Relaxed structures: Ca0.5Pb0.5HfO3/NaSbO3 on TbScO3(001)

Each layer is strained to the substrate's lattice, and an alloy is one ordered cell. In a superlattice, the layers' middles were held while the interfaces relaxed.

Bulk Ca0.5Pb0.5HfO3, strained in its (001) plane, started from a⁻a⁻c⁺ tilts (Ca0.5Pb0.5HfO3), relaxed in r2SCAN:
{"group": "P2_1/m", "cell": {"a": 5.583, "b": 8.282, "c": 5.583, "beta": 90.0}, "sites": [["Ca", "2e", 0.4991, 0.25, 0.0325], ["Hf", "2a", 0, 0, 0], ["Hf", "2d", 0.5, 0, 0.5], ["O", "2e", 0.0816, 0.75, 0.9939], ["O", "2e", 0.4379, 0.75, 0.5417], ["O", "4f", 0.1979, 0.0302, 0.302], ["O", "4f", 0.3106, 0.045, 0.8099], ["Pb", "2e", 0.0026, 0.25, 0.5221]]}

Bulk Ca0.5Pb0.5HfO3, strained in its (001) plane, started from a⁻a⁻c⁻ tilts (Ca0.5Pb0.5HfO3), relaxed in r2SCAN:
{"group": "P2/c", "cell": {"a": 5.583, "b": 5.583, "c": 8.339, "beta": 90.09}, "sites": [["Ca", "2e", 0, 0.4881, 0.25], ["Hf", "2a", 0, 0, 0], ["Hf", "2b", 0.5, 0.5, 0], ["O", "2e", 0, 0.0615, 0.25], ["O", "2f", 0.5, 0.4552, 0.25], ["O", "4g", 0.1826, 0.3173, 0.5265], ["O", "4g", 0.3083, 0.1914, 0.9802], ["Pb", "2f", 0.5, 0.009, 0.25]]}

Bulk NaSbO3, strained in its (001) plane, started from a⁻a⁻c⁺ tilts (NaSbO3), relaxed in r2SCAN:
{"group": "Pnma", "cell": {"a": 5.583, "b": 7.611, "c": 5.583}, "sites": [["Na", "4c", 0.031, 0.75, 0.4912], ["O", "4c", 0.0198, 0.25, 0.0894], ["O", "8d", 0.2182, 0.0453, 0.7164], ["Sb", "4a", 0, 0, 0]]}

Bulk NaSbO3, strained in its (001) plane, started from a⁻a⁻c⁻ tilts (NaSbO3), relaxed in r2SCAN:
{"group": "C2/c", "cell": {"a": 9.43, "b": 5.583, "c": 5.583, "beta": 126.3}, "sites": [["Na", "4e", 0, 0.2638, 0.75], ["O", "4e", 0, 0.1557, 0.25], ["O", "8f", 0.2005, 0.4995, 0.2], ["Sb", "4d", 0.25, 0.25, 0.5]]}

A superlattice of the two layers (5 Ca, 11 Hf, 13 Na, 72 O, 6 Pb and 13 Sb atoms), relaxed in r2SCAN:
120
Lattice="5.583 0 0 0 5.583 0 0 0 47.5104" pbc="T T T"
Hf 0.024 0.036 0.02
Sb 2.784 2.825 0.034
O 3.905 1.245 0.448
O 4.307 4.039 0.392
O 2.453 2.982 2.045
O 0.44 0.015 2.093
Pb 5.547 2.691 2.073
Ca 2.8 5.409 2.051
O 3.837 1.063 3.777
O 4.459 3.912 3.903
Hf 5.578 0.01 4.144
Hf 2.789 2.788 4.148
O 1.092 1.701 4.399
O 1.727 4.522 4.494
O 5.128 0.043 6.216
Ca 2.787 0.176 6.206
O 3.129 2.561 6.204
Pb 0.015 2.917 6.217
O 1.734 4.522 7.909
O 1.105 1.686 8.031
Hf 0 0 8.282
Hf 2.792 2.792 8.282
O 4.478 3.897 8.532
O 3.849 1.061 8.655
Pb 5.569 2.668 10.352
O 2.445 3.025 10.352
Ca 2.796 5.402 10.352
O 0.455 5.549 10.352
O 3.849 1.061 12.049
O 4.478 3.897 12.172
Hf 0 0 12.422
Hf 2.792 2.792 12.422
O 1.105 1.686 12.672
O 1.734 4.522 12.795
O 5.128 0.034 14.493
Ca 2.787 0.181 14.493
O 3.138 2.558 14.493
Pb 0.014 2.915 14.493
O 1.73 4.518 16.186
O 1.107 1.681 16.301
Hf 5.577 0.001 16.551
Hf 2.792 2.79 16.556
O 4.479 3.894 16.784
O 3.844 1.056 16.926
Pb 5.562 2.675 18.63
O 2.471 3.02 18.622
Ca 2.786 5.402 18.634
O 0.443 5.547 18.619
O 3.88 1.085 20.276
O 4.477 3.898 20.477
Hf 2.792 2.78 20.674
Hf 0.016 5.581 20.663
O 1.082 1.707 20.872
O 1.697 4.483 20.972
Na 2.772 0.111 22.678
Pb 0.059 2.908 22.657
O 5.187 0.036 22.786
O 3.103 2.631 22.782
O 1.59 4.36 24.348
O 1.241 1.55 24.442
Sb 5.577 0.002 24.698
Sb 2.816 2.778 24.707
O 4.38 4.007 25.013
O 4.035 1.239 25.083
O 0.501 0.068 26.597
Na 5.552 2.622 26.622
O 2.305 2.928 26.597
Na 2.835 5.414 26.606
O 4.003 1.218 28.147
O 4.376 4.009 28.15
Sb 2.796 2.792 28.497
Sb 0.001 5.579 28.495
O 1.208 1.575 28.822
O 1.585 4.362 28.848
Na 2.744 0.174 30.399
O 3.297 2.675 30.391
Na 0.051 2.963 30.396
O 5.08 5.474 30.39
O 1.208 1.573 31.944
O 1.583 4.365 31.944
Sb 0 0 32.288
Sb 2.792 2.792 32.288
O 4 1.218 32.633
O 4.375 4.01 32.633
O 0.499 0.11 34.191
Na 5.534 2.619 34.191
O 2.292 2.902 34.191
Na 2.841 5.41 34.191
O 4 1.218 35.749
O 4.375 4.01 35.749
Sb 0 0 36.094
Sb 2.792 2.792 36.094
O 1.208 1.573 36.438
O 1.583 4.365 36.438
Na 2.742 0.173 37.997
O 3.291 2.681 37.997
Na 0.049 2.964 37.997
O 5.084 5.473 37.997
O 1.585 4.361 39.549
O 1.211 1.569 39.551
Sb 2.793 2.788 39.903
Sb 0.004 5.579 39.897
O 4.003 1.214 40.241
O 4.38 4.006 40.24
O 0.512 0.103 41.799
Na 5.54 2.612 41.796
O 2.295 2.9 41.801
Na 2.848 5.402 41.803
O 4.011 1.216 43.347
O 4.386 3.991 43.353
Sb 2.808 2.78 43.709
Sb 0.007 5.573 43.695
O 1.237 1.556 44.051
O 1.595 4.345 44.058
Na 0.051 2.96 45.54
Na 2.786 0.155 45.572
O 3.293 2.674 45.63
O 5.152 5.498 45.571
O 1.187 1.716 47.318
O 1.683 4.439 47.327
